Relaxed structures from a DFT study of these cases:
- Hf on Zn's site near the interface of amorphous Al2O3 on amorphous InGaZn4O7
- Hf on Zn's site with added H near the interface of amorphous Al2O3 on amorphous InGaZn4O7

They can include metastable forms and reference structures, such as a clean host or a free molecule. Learned potentials proposed many of the starting structures, and made any amorphous part.

A periodic cell (Al52Ga11HHfIn11O155Zn43, net moment 1 μB), relaxed in r2SCAN:
274
Lattice="11 0 0 0 11 0 0 0 25.5228" pbc="T T T"
Al 3.609 1.351 0.034
Zn 3.542 4.379 0.042
Zn 0.54 1.317 0.226
O 5.487 3.864 0.155
O 8.554 7.762 0.179
Al 10.672 4.564 0.34
Zn 2.236 6.972 0.39
Zn 10.506 7.89 0.421
Zn 5.078 8.642 0.401
Ga 6.633 0.504 0.508
O 7.003 9.736 0.594
In 7.559 5.824 0.666
O 3.194 8.846 0.793
Zn 8.603 2.316 1.41
O 2.982 5.591 1.437
O 6.01 7.21 1.439
O 3.935 1.89 1.684
O 10.4 1.556 1.838
O 7.731 3.993 2.042
O 6.858 1.385 2.106
O 10.837 4.468 2.131
O 0.871 7.604 2.058
In 7.742 8.463 2.147
In 5.671 3.203 2.268
Zn 4.454 6.517 2.374
Zn 1.343 5.688 2.577
O 8.697 6.603 2.55
Zn 2.341 8.914 2.637
Zn 10.692 10.912 2.833
Ga 3.037 0.974 3.033
O 9.527 9.363 3.033
O 1.658 10.705 3.029
Zn 0.326 2.782 3.171
O 4.868 4.885 3.328
Zn 10.502 7.684 3.485
In 8.944 4.813 3.603
O 3.796 7.919 3.6
O 6.962 9.592 3.697
Zn 6.341 0.617 3.818
O 2.156 2.455 3.796
O 4.413 10.984 3.758
O 5.431 2.495 4.402
Zn 5.205 9.039 4.401
O 1.921 5.492 4.451
O 10.193 3.396 4.708
In 3.408 3.879 4.684
Ga 8.657 10.033 4.681
O 10.289 0.191 4.827
Zn 5.748 5.805 4.81
O 0.98 8.439 4.778
O 9.944 6.409 5.03
Zn 2.626 7.301 5.059
O 7.568 5.028 5.233
Zn 1.076 10.402 5.199
O 7.664 0.489 5.353
Zn 4.34 0.7 5.599
O 6.404 7.427 5.552
In 0.351 4.865 5.776
Zn 9.451 1.645 5.903
Ga 8.174 6.865 5.869
O 8.909 8.748 6.026
O 2.503 0.375 6.123
In 6.461 3.293 6.149
O 4.664 4.722 6.084
O 4.978 9.822 6.186
In 10.861 8.033 6.529
O 1.862 3.657 6.675
O 3.296 7.743 6.809
Zn 6.578 10.876 6.863
O 5.407 1.536 7.041
Zn 1.534 1.73 6.987
O 8.222 2.547 7.13
Zn 5.353 8.159 7.165
Zn 2.975 9.696 7.287
O 0.887 9.599 7.384
O 0.584 6.256 7.451
O 10.734 1.558 7.594
O 8.721 6.78 7.694
Zn 4.684 5.162 7.967
O 6.255 4.077 8.197
Zn 2.38 6.85 8.214
O 6.712 9.716 8.386
Zn 4.217 1.261 8.546
Zn 9.712 2.955 8.521
Ga 1.98 3.899 8.538
O 5.619 6.807 8.513
Zn 0.112 10.893 8.584
Zn 6.99 2.367 8.743
Zn 7.329 5.636 8.72
In 8.383 8.623 8.727
O 2.562 2.188 8.921
Zn 10.262 5.795 8.932
O 3.895 10.365 8.9
O 3.14 5.175 9.148
O 0.401 4.104 9.438
O 8.804 4.545 9.415
O 9.549 10.132 9.618
O 2.369 7.777 9.845
O 5.666 1.474 9.899
O 8.581 2.094 10.021
Zn 5.722 10.318 10.057
O 1.21 0.018 10.219
O 7.664 7.228 10.206
Zn 5.576 7.369 10.343
O 10.46 7.104 10.431
In 2.899 9.666 10.638
Ga 8.621 0.407 10.725
In 2.16 1.753 10.993
Ga 8.404 3.684 11.105
Ga 1.172 7.291 11.104
Zn 3.501 5.131 11.195
O 4.805 8.891 11.241
O 7.148 10.62 11.346
Ga 5.412 2.478 11.394
O 6.598 3.922 11.403
Zn 0.367 4.461 11.391
Zn 10.886 10.057 11.367
O 3.726 3.224 11.58
O 3.502 0.356 11.819
Hf 8.839 7.094 11.802
O 9.527 5.042 11.914
O 4.978 6.197 11.876
O 1.279 8.875 12.035
O 9.826 0.463 12.097
O 1.725 5.77 12.065
O 0.718 2.723 12.161
H 7.203 8.092 12.302
O 9.576 8.733 12.629
Zn 6.365 5.3 12.833
O 8.483 2.668 12.855
Zn 7.633 9.582 12.884
Zn 4.734 7.862 12.972
O 5.635 1.644 13.15
Ga 10.203 1.975 13.111
Al 4.126 0.522 13.434
O 8.017 6.283 13.65
Zn 0.182 8.607 13.694
Zn 9.634 5.215 13.913
O 2.974 7.517 13.867
Zn 4.301 3.241 14.05
Al 1.988 6.048 14.029
Ga 7.126 2.444 14.077
Zn 1.577 2.667 14.164
O 2.733 4.414 14.24
O 0.178 6.664 14.193
O 3.193 1.639 14.323
O 4.222 9.981 14.346
O 0.23 1.186 14.365
O 10.518 3.664 14.415
O 6.206 4.09 14.357
O 6.039 8.085 14.422
O 7.192 10.428 14.585
O 1.291 9.624 14.897
Al 2.896 8.888 14.957
Al 7.499 7.311 15.089
Al 5.742 9.646 15.333
Al 0.367 10.99 15.566
O 7.781 1.806 15.682
O 9.058 7.78 15.85
Al 8.108 0.1 15.91
O 9.714 10.377 15.926
O 4.366 5.671 16.04
O 1.765 5.973 15.954
Al 0.124 6.688 16.038
O 4.595 3.21 16.15
Al 10.737 3.721 16.141
Al 2.942 4.436 16.149
Al 5.889 4.701 16.107
O 1.484 3.231 16.265
O 6.928 6.256 16.359
O 10.04 5.367 16.544
O 5.327 0.08 16.583
O 3.231 8.374 16.603
O 6.524 8.884 16.788
O 7.382 4.026 16.996
Al 9.734 8.94 16.971
O 0.864 0.527 17.082
Al 4.819 1.731 17.089
O 0.333 8.159 17.067
O 9.839 2.767 17.244
Al 3.558 6.474 17.448
Al 1.605 1.976 17.547
Al 7.945 2.391 17.527
Al 8.445 5.349 17.507
O 7.766 0.099 17.698
Al 1.932 8.62 17.824
O 3.274 1.495 17.931
O 3.061 4.716 17.934
Al 6.455 7.464 17.906
Al 6.13 10.254 18.032
O 6.133 2.26 18.203
O 5.048 6.542 18.48
O 7.797 6.587 18.644
O 2.436 7.177 18.634
O 9.45 9.409 18.666
O 2.22 10.013 18.825
O 1.083 2.931 18.93
Al 10.174 3.06 19.103
O 9.175 4.564 19.058
O 5.988 8.819 19.126
O 8.762 1.9 19.152
Al 8.961 0.139 19.261
Al 3.333 0.313 19.254
O 5.091 0.112 19.355
Al 2.501 4.17 19.496
Al 5.738 3.058 19.709
O 3.935 3.083 20.097
O 6.458 4.648 20.053
O 1.13 5.289 20.067
Al 5.203 5.889 20.12
O 0.724 8.398 20.128
Al 9.995 8.47 20.058
Al 8.221 5.585 20.163
O 10.669 0.242 20.254
Al 2.015 6.948 20.34
Al 1.177 10.124 20.416
O 9.399 6.939 20.497
O 7.742 10.781 20.547
O 3.565 5.56 20.646
Al 5.025 8.617 20.601
O 2.44 0.399 20.785
Al 6.099 0.326 20.905
O 10.516 3.03 20.944
O 3.293 8.323 20.988
O 5.901 2.055 21.155
O 5.846 7.133 21.215
Al 0.554 4.364 21.422
O 9.505 9.164 21.632
Al 10.732 1.427 21.663
O 5.286 9.957 21.686
Al 4.255 2.619 21.845
O 2.169 3.753 22.037
O 8.347 5.533 22.033
O 1.817 6.633 22.146
Al 9.023 7.281 22.202
Al 8.398 10.464 22.221
O 0.941 10.048 22.352
O 9.221 1.113 22.509
Al 3.272 5.322 22.517
Al 2.338 0.304 22.579
O 3.953 1.131 22.763
O 4.705 4.076 22.807
Al 2.956 8.058 22.764
O 1.056 1.601 22.921
O 6.825 0.311 22.979
O 10.77 4.806 22.964
O 7.624 7.926 23.018
Al 5.964 7.206 23.105
O 4.196 6.819 23.174
Al 8.94 4.566 23.345
O 10.425 7.487 23.294
O 7.538 3.365 23.395
Al 10.61 9.302 23.381
Al 5.052 10.547 23.402
Al 7.891 1.647 23.543
O 3.242 9.835 23.497
Al 0.809 6.344 23.669
Al 1.627 3.247 23.766
O 8.955 9.94 23.889
Al 6.025 4.203 24.003
O 2.26 5.076 24.087
O 5.748 8.859 24.114
O 6.524 5.866 24.221
O 1.925 7.856 24.241
Al 7.692 8.888 24.565
O 3.014 2.728 24.732
Al 2.109 9.567 25.024
O 5.037 0.407 25.084
O 0.382 3.141 25.102
O 9.062 4.723 25.124
O 0.286 9.54 25.088
O 8.012 1.464 25.268
O 0.331 6.131 25.43
O 2.166 0.32 25.506

A periodic cell (Al52Ga11HHfIn11O155Zn43, charge +1), relaxed in r2SCAN:
274
Lattice="11 0 0 0 11 0 0 0 25.5228" pbc="T T T"
O 2.15 0.287 0.009
Al 3.588 1.318 0.046
Zn 3.542 4.341 0.07
Zn 0.525 1.293 0.204
O 5.491 3.868 0.163
O 8.551 7.728 0.179
Al 10.638 4.557 0.33
Zn 2.296 6.878 0.277
Zn 5.04 8.622 0.355
Ga 6.619 0.446 0.478
Zn 10.497 7.885 0.489
In 7.479 5.773 0.645
O 6.978 9.684 0.586
O 3.152 8.787 0.77
Zn 8.62 2.204 1.394
O 2.939 5.561 1.449
O 5.906 7.195 1.384
O 3.918 1.85 1.703
O 10.418 1.49 1.851
O 7.733 3.832 2.005
O 6.842 1.296 2.092
O 10.801 4.431 2.124
In 7.699 8.384 2.132
O 0.784 7.605 2.152
In 5.683 3.12 2.258
Zn 4.418 6.484 2.373
Zn 1.276 5.713 2.549
O 8.377 6.444 2.502
Zn 2.329 8.851 2.588
Zn 10.696 10.84 2.844
O 9.502 9.302 2.983
Ga 3.034 0.911 3.055
O 1.663 10.63 3.074
Zn 0.327 2.742 3.162
O 4.851 4.81 3.281
In 8.938 4.7 3.51
O 3.739 7.867 3.623
Zn 10.546 7.755 3.696
O 6.93 9.513 3.701
O 4.434 10.909 3.725
Zn 6.373 0.505 3.776
O 2.149 2.405 3.816
O 5.383 2.407 4.433
O 1.908 5.466 4.413
Zn 5.133 9.026 4.364
In 3.389 3.882 4.626
Ga 8.641 9.932 4.648
O 10.216 3.299 4.725
Zn 5.764 5.71 4.742
O 10.299 0.075 4.845
O 9.904 6.197 4.797
O 0.908 8.378 5.018
O 7.521 4.817 5.112
Zn 2.564 7.274 5.103
Zn 1.131 10.347 5.233
O 7.697 0.439 5.336
Zn 4.447 0.774 5.535
O 6.46 7.26 5.555
In 0.306 4.918 5.728
Ga 8.241 6.652 5.793
O 8.947 8.487 5.771
Zn 9.456 1.605 5.851
O 2.611 0.43 6.002
O 4.635 4.668 6.069
In 6.463 3.25 6.152
O 5.029 9.774 6.194
Zn 1.538 1.778 6.678
O 1.778 3.701 6.662
O 3.372 7.699 6.804
In 10.8 8.248 6.874
Zn 6.605 10.848 6.866
O 5.452 1.517 7.085
Zn 5.399 8.023 7.051
O 8.269 2.512 7.226
Zn 3.152 9.726 7.235
O 0.633 6.314 7.383
O 1.137 9.74 7.429
O 10.831 1.534 7.472
O 8.746 6.09 7.498
Zn 4.607 5.117 7.953
O 6.198 4.022 8.196
Zn 2.385 6.89 8.209
O 6.893 9.855 8.445
Zn 9.797 2.803 8.481
Ga 1.84 3.89 8.515
O 5.617 6.776 8.526
Zn 0.313 0.008 8.611
Zn 4.186 1.33 8.553
Zn 7.234 5.6 8.586
In 8.697 8.903 8.649
Zn 6.965 2.341 8.759
Zn 10.208 5.901 8.784
O 3.946 10.426 8.903
O 2.541 2.261 8.996
O 3.035 5.151 9.135
O 0.137 4.128 9.301
O 9.68 10.538 9.694
O 5.696 1.455 9.944
O 2.464 7.797 9.866
Zn 5.76 10.363 10.014
O 8.637 2.375 10.089
O 8.195 5.461 10.236
O 1.288 0.078 10.313
Zn 5.496 7.424 10.285
O 10.592 6.963 10.444
O 7.59 8.035 10.567
In 2.936 9.718 10.627
Ga 8.622 0.622 10.766
H 7.481 8.974 10.934
In 2.226 1.788 11.073
Ga 1.276 7.297 11.128
Zn 3.551 5.119 11.17
O 4.836 8.957 11.228
Ga 8.304 3.824 11.285
Zn 0.437 4.432 11.337
O 7.277 10.53 11.339
Zn 10.882 10.178 11.371
Ga 5.372 2.377 11.482
O 6.487 3.826 11.544
Hf 8.938 6.864 11.619
O 3.731 3.233 11.655
O 3.602 0.39 11.833
O 4.988 6.252 11.835
O 9.712 4.902 12.041
O 1.784 5.745 12.045
O 1.206 8.902 12.011
O 0.677 2.693 12.136
O 9.677 0.417 12.304
O 9.43 8.597 12.625
Zn 6.294 5.301 12.842
O 8.435 2.656 12.92
Zn 4.75 7.926 12.949
Zn 8.152 10.032 13.037
O 5.647 1.589 13.236
Ga 10.184 2.048 13.2
Al 4.139 0.503 13.485
O 8.023 6.279 13.51
Zn 0.096 8.585 13.653
O 3.002 7.518 13.844
Zn 9.683 5.259 13.978
Al 2.023 6.042 14.034
Zn 4.296 3.233 14.078
Ga 7.098 2.456 14.162
Zn 1.583 2.657 14.205
O 2.719 4.396 14.249
O 0.214 6.655 14.186
O 6.259 8.24 14.175
O 0.268 1.173 14.349
O 3.187 1.622 14.343
O 6.185 4.108 14.381
O 4.236 9.943 14.351
O 10.487 3.635 14.462
O 7.256 10.579 14.623
O 1.257 9.588 14.855
Al 7.563 7.331 14.965
Al 2.878 8.875 14.959
Al 5.819 9.691 15.249
Al 0.382 10.975 15.555
O 7.792 1.878 15.776
O 9.093 7.807 15.776
O 9.715 10.409 15.94
Al 8.129 0.177 16.008
O 4.343 5.691 16.016
O 1.785 5.984 15.959
Al 0.158 6.713 16.034
Al 5.883 4.764 16.102
O 4.581 3.23 16.161
Al 10.755 3.737 16.177
Al 2.955 4.424 16.162
O 6.899 6.328 16.238
O 1.488 3.232 16.279
O 5.345 0.128 16.544
O 10.058 5.397 16.531
O 3.192 8.368 16.604
O 6.454 8.888 16.718
O 7.365 4.113 17.01
Al 9.728 8.949 16.959
O 0.886 0.521 17.063
Al 4.825 1.751 17.102
O 0.327 8.172 17.068
O 9.834 2.814 17.275
Al 3.523 6.484 17.43
Al 8.49 5.371 17.516
Al 1.609 1.969 17.556
Al 7.933 2.496 17.571
O 7.739 0.043 17.744
Al 6.426 7.461 17.831
Al 1.916 8.627 17.846
O 3.277 1.502 17.937
O 3.053 4.72 17.935
Al 6.086 10.245 17.995
O 6.138 2.302 18.211
O 5.04 6.519 18.433
O 7.781 6.603 18.585
O 2.418 7.173 18.636
O 9.453 9.408 18.656
O 2.211 10.021 18.835
O 1.078 2.922 18.935
O 8.751 1.901 19.149
Al 10.174 3.06 19.127
O 9.162 4.571 19.065
O 5.937 8.805 19.073
O 5.083 0.122 19.333
Al 8.934 0.133 19.266
Al 3.324 0.322 19.264
Al 2.492 4.171 19.495
Al 5.718 3.071 19.726
O 6.442 4.664 20.049
O 3.916 3.08 20.102
O 1.11 5.275 20.067
Al 5.178 5.901 20.091
O 0.708 8.394 20.123
Al 9.979 8.475 20.054
Al 8.182 5.595 20.152
O 10.653 0.24 20.255
Al 1.995 6.938 20.34
Al 1.16 10.124 20.421
O 9.347 6.953 20.473
O 3.549 5.554 20.637
Al 5.001 8.622 20.573
O 7.727 10.768 20.552
O 2.422 0.402 20.792
Al 6.088 0.326 20.892
O 10.508 3.021 20.957
O 3.271 8.315 20.978
O 5.881 2.053 21.157
O 5.824 7.142 21.19
Al 0.546 4.357 21.435
O 9.492 9.158 21.633
Al 10.718 1.413 21.674
O 5.252 9.963 21.658
Al 4.228 2.607 21.849
O 8.341 5.522 22.018
O 2.156 3.746 22.057
O 1.797 6.608 22.143
Al 9.002 7.274 22.189
Al 8.378 10.449 22.225
O 0.918 10.044 22.357
O 9.203 1.099 22.509
Al 3.255 5.315 22.519
Al 2.32 0.295 22.585
Al 2.934 8.053 22.748
O 3.931 1.124 22.774
O 4.68 4.062 22.81
O 1.039 1.591 22.941
O 6.8 0.3 22.969
O 10.758 4.797 22.976
O 7.606 7.91 23.01
Al 5.941 7.205 23.085
O 4.174 6.815 23.165
Al 8.918 4.559 23.34
O 10.401 7.472 23.28
O 7.519 3.353 23.391
Al 10.587 9.285 23.387
Al 5.032 10.535 23.385
Al 7.867 1.634 23.531
O 3.219 9.824 23.494
Al 0.771 6.338 23.664
Al 1.613 3.238 23.783
O 8.934 9.924 23.89
Al 6.006 4.188 23.99
O 2.256 5.076 24.109
O 5.725 8.854 24.083
O 6.495 5.853 24.194
O 1.889 7.849 24.214
Al 7.69 8.851 24.568
O 2.992 2.706 24.76
Al 2.077 9.542 25.018
O 5.012 0.379 25.081
O 0.36 3.127 25.112
O 9.035 4.722 25.113
O 0.26 9.522 25.098
O 7.993 1.418 25.251
O 0.325 6.128 25.45

A periodic cell (Al52Ga11HHfIn11O155Zn43, charge +2, net moment 1 μB), relaxed in r2SCAN:
274
Lattice="11 0 0 0 11 0 0 0 25.5228" pbc="T T T"
O 2.19 0.309 0.007
Al 3.626 1.348 0.015
Zn 3.57 4.359 0.044
Zn 0.55 1.305 0.183
O 5.512 3.874 0.153
O 8.566 7.763 0.21
Al 10.685 4.572 0.332
Zn 2.337 6.89 0.259
Zn 10.534 7.891 0.407
Zn 5.093 8.653 0.387
Ga 6.65 0.503 0.504
In 7.564 5.841 0.638
O 7.008 9.733 0.617
O 3.203 8.806 0.771
Zn 8.615 2.333 1.376
O 2.995 5.585 1.442
O 6.022 7.217 1.451
O 3.944 1.911 1.671
O 10.406 1.561 1.818
O 7.742 4.008 2.019
O 6.876 1.384 2.109
O 10.831 4.475 2.133
O 0.822 7.617 2.085
In 5.698 3.209 2.245
In 7.721 8.47 2.178
Zn 4.459 6.529 2.362
Zn 1.333 5.728 2.533
O 8.704 6.625 2.619
Zn 2.315 8.881 2.568
Zn 10.608 10.906 2.776
Ga 3.026 0.976 2.975
O 1.634 10.703 2.971
Zn 0.324 2.786 3.149
O 9.486 9.357 3.1
O 4.892 4.897 3.32
Zn 10.447 7.658 3.476
In 8.93 4.796 3.586
O 3.776 7.924 3.591
O 4.386 0.012 3.767
Zn 6.338 0.648 3.829
O 2.147 2.424 3.815
O 6.945 9.602 3.764
O 5.471 2.505 4.386
O 1.908 5.492 4.429
Zn 5.142 9.091 4.36
In 3.417 3.891 4.608
O 10.176 3.394 4.703
Ga 8.641 10.037 4.75
O 10.273 0.192 4.807
Zn 5.756 5.801 4.817
O 0.99 8.466 4.799
Zn 1.109 10.438 4.962
O 9.921 6.452 5.108
Zn 2.634 7.294 5.056
O 7.572 4.977 5.25
O 7.66 0.524 5.411
Zn 4.248 0.67 5.61
O 6.444 7.386 5.623
In 0.339 4.874 5.745
Zn 9.424 1.652 5.889
Ga 8.177 6.769 5.934
O 2.414 0.244 6.141
O 4.635 4.7 6.064
In 6.441 3.278 6.159
O 8.917 8.803 6.205
O 4.909 9.798 6.176
In 10.911 8.058 6.526
O 1.775 3.624 6.671
O 3.295 7.657 6.83
Zn 6.481 10.897 6.846
Zn 1.528 1.706 6.905
O 5.317 1.552 7.031
Zn 5.335 8.13 7.145
O 8.26 2.601 7.238
Zn 2.969 9.63 7.307
O 10.746 1.379 7.521
O 0.523 6.218 7.464
O 8.597 6.721 7.797
O 1.004 9.243 7.795
Zn 4.538 5.117 7.936
O 6.188 4.079 8.198
Zn 2.245 6.911 8.249
O 6.618 9.712 8.34
Zn 9.808 2.732 8.52
Ga 1.824 3.874 8.523
In 8.398 8.767 8.495
Zn 4.17 1.285 8.579
O 5.49 6.784 8.562
Zn 0.202 10.799 8.566
Zn 6.956 2.417 8.794
Zn 7.1 5.687 8.775
O 2.468 2.182 8.93
Zn 10.114 5.784 8.883
O 3.833 10.387 8.927
O 3.002 5.122 9.147
O 0.13 4.045 9.335
O 9.519 10.239 9.538
O 5.696 1.415 9.919
O 2.661 7.655 9.976
Zn 5.668 10.286 10.034
O 8.615 2.243 10.073
O 8.398 5.298 10.097
Zn 4.864 7.358 10.232
O 1.146 0.009 10.288
O 10.634 6.969 10.441
O 7.671 7.909 10.452
Ga 8.575 0.457 10.661
In 2.837 9.706 10.676
H 7.464 8.814 10.846
In 2.141 1.723 11.016
Ga 1.322 7.221 11.15
Zn 3.506 5.019 11.223
Ga 8.34 3.726 11.277
O 4.762 8.95 11.273
Zn 10.784 10.009 11.334
O 7.228 10.396 11.274
Zn 0.426 4.38 11.364
Ga 5.368 2.369 11.453
O 6.508 3.822 11.468
O 3.694 3.142 11.559
Hf 8.97 6.828 11.605
O 3.504 0.361 11.841
O 4.917 6.195 11.869
O 1.205 8.841 11.99
O 0.648 2.636 12.123
O 9.698 4.868 12.052
O 1.767 5.676 12.074
O 9.639 0.342 12.183
O 9.443 8.568 12.585
Zn 6.295 5.27 12.815
O 8.427 2.592 12.902
Zn 4.78 7.897 12.977
Zn 8.05 9.931 13.004
Ga 10.162 1.945 13.142
O 5.62 1.573 13.199
Al 4.1 0.487 13.473
O 8.025 6.265 13.48
Zn 0.099 8.554 13.662
O 3.008 7.494 13.837
Zn 9.682 5.215 13.99
Al 2.032 6.012 14.045
Zn 4.302 3.191 14.126
O 6.338 8.296 14.116
Ga 7.092 2.407 14.157
Zn 1.555 2.625 14.194
O 2.731 4.363 14.239
O 0.212 6.63 14.17
O 0.251 1.097 14.29
O 4.247 9.928 14.344
O 3.171 1.6 14.361
O 10.494 3.581 14.447
O 6.197 4.077 14.357
O 7.266 10.631 14.595
O 1.268 9.558 14.843
Al 7.583 7.324 14.945
Al 2.891 8.851 14.955
Al 5.841 9.722 15.238
Al 0.389 10.945 15.54
O 7.809 1.881 15.775
O 9.121 7.783 15.758
O 1.778 5.96 15.941
O 9.722 10.383 15.932
Al 8.152 0.178 16.001
O 4.34 5.675 16
Al 0.156 6.703 16.022
Al 5.896 4.762 16.087
O 4.606 3.22 16.165
Al 10.765 3.711 16.161
Al 2.954 4.415 16.158
O 6.86 6.344 16.191
O 1.497 3.213 16.27
O 5.366 0.128 16.538
O 10.072 5.373 16.51
O 3.207 8.35 16.598
O 6.493 8.896 16.689
O 0.896 0.522 17.034
O 7.386 4.125 17.004
Al 9.736 8.929 16.96
Al 4.847 1.747 17.112
O 0.338 8.155 17.066
O 9.841 2.816 17.28
Al 3.551 6.473 17.429
Al 8.545 5.337 17.537
Al 1.627 1.957 17.552
Al 7.947 2.495 17.569
O 7.761 0.051 17.739
Al 6.452 7.449 17.794
Al 1.93 8.616 17.842
O 3.296 1.497 17.937
O 3.064 4.715 17.927
Al 6.115 10.239 17.984
O 6.16 2.307 18.213
O 5.072 6.504 18.418
O 7.819 6.6 18.545
O 2.447 7.168 18.633
O 9.472 9.413 18.653
O 2.225 10.021 18.82
O 1.098 2.915 18.931
O 5.962 8.794 19.049
Al 10.196 3.054 19.132
O 9.198 4.576 19.085
O 8.766 1.906 19.155
O 5.11 0.113 19.326
Al 8.957 0.138 19.264
Al 3.349 0.311 19.255
Al 2.515 4.168 19.491
Al 5.751 3.083 19.727
O 3.949 3.095 20.101
O 6.478 4.677 20.05
O 1.14 5.279 20.064
Al 5.21 5.912 20.087
O 0.733 8.396 20.119
Al 10.003 8.493 20.057
Al 8.203 5.611 20.153
O 10.68 0.242 20.252
Al 2.028 6.942 20.335
Al 1.19 10.126 20.414
O 9.341 6.984 20.471
O 3.581 5.571 20.634
Al 5.039 8.633 20.564
O 7.755 10.769 20.556
O 2.458 0.402 20.784
Al 6.115 0.332 20.879
O 10.535 3.022 20.959
O 3.306 8.332 20.968
O 5.912 2.058 21.154
O 5.863 7.152 21.186
Al 0.576 4.358 21.426
O 9.532 9.177 21.647
Al 10.746 1.414 21.673
O 5.298 9.966 21.663
Al 4.262 2.623 21.849
O 2.19 3.758 22.05
O 8.375 5.539 22.027
O 1.83 6.629 22.137
Al 9.026 7.29 22.195
Al 8.402 10.462 22.232
O 0.959 10.049 22.35
O 9.232 1.109 22.515
Al 3.293 5.332 22.51
Al 2.357 0.305 22.576
Al 2.967 8.074 22.738
O 3.967 1.136 22.773
O 4.721 4.083 22.805
O 1.07 1.598 22.936
O 6.834 0.312 22.986
O 10.796 4.804 22.971
O 7.636 7.933 23.02
Al 5.974 7.223 23.087
O 4.208 6.839 23.162
Al 8.962 4.567 23.335
O 10.427 7.486 23.292
O 7.556 3.373 23.393
Al 10.618 9.306 23.371
Al 5.072 10.555 23.388
Al 7.897 1.652 23.534
O 3.261 9.84 23.493
Al 0.808 6.349 23.649
Al 1.638 3.253 23.767
O 8.964 9.94 23.903
Al 6.044 4.213 23.991
O 2.293 5.098 24.099
O 5.768 8.87 24.112
O 6.526 5.881 24.215
O 1.922 7.871 24.21
Al 7.707 8.885 24.575
O 3.023 2.728 24.729
Al 2.121 9.562 25.012
O 5.054 0.401 25.089
O 0.398 3.145 25.109
O 9.077 4.737 25.119
O 0.298 9.551 25.087
O 8.019 1.468 25.262
O 0.363 6.134 25.431
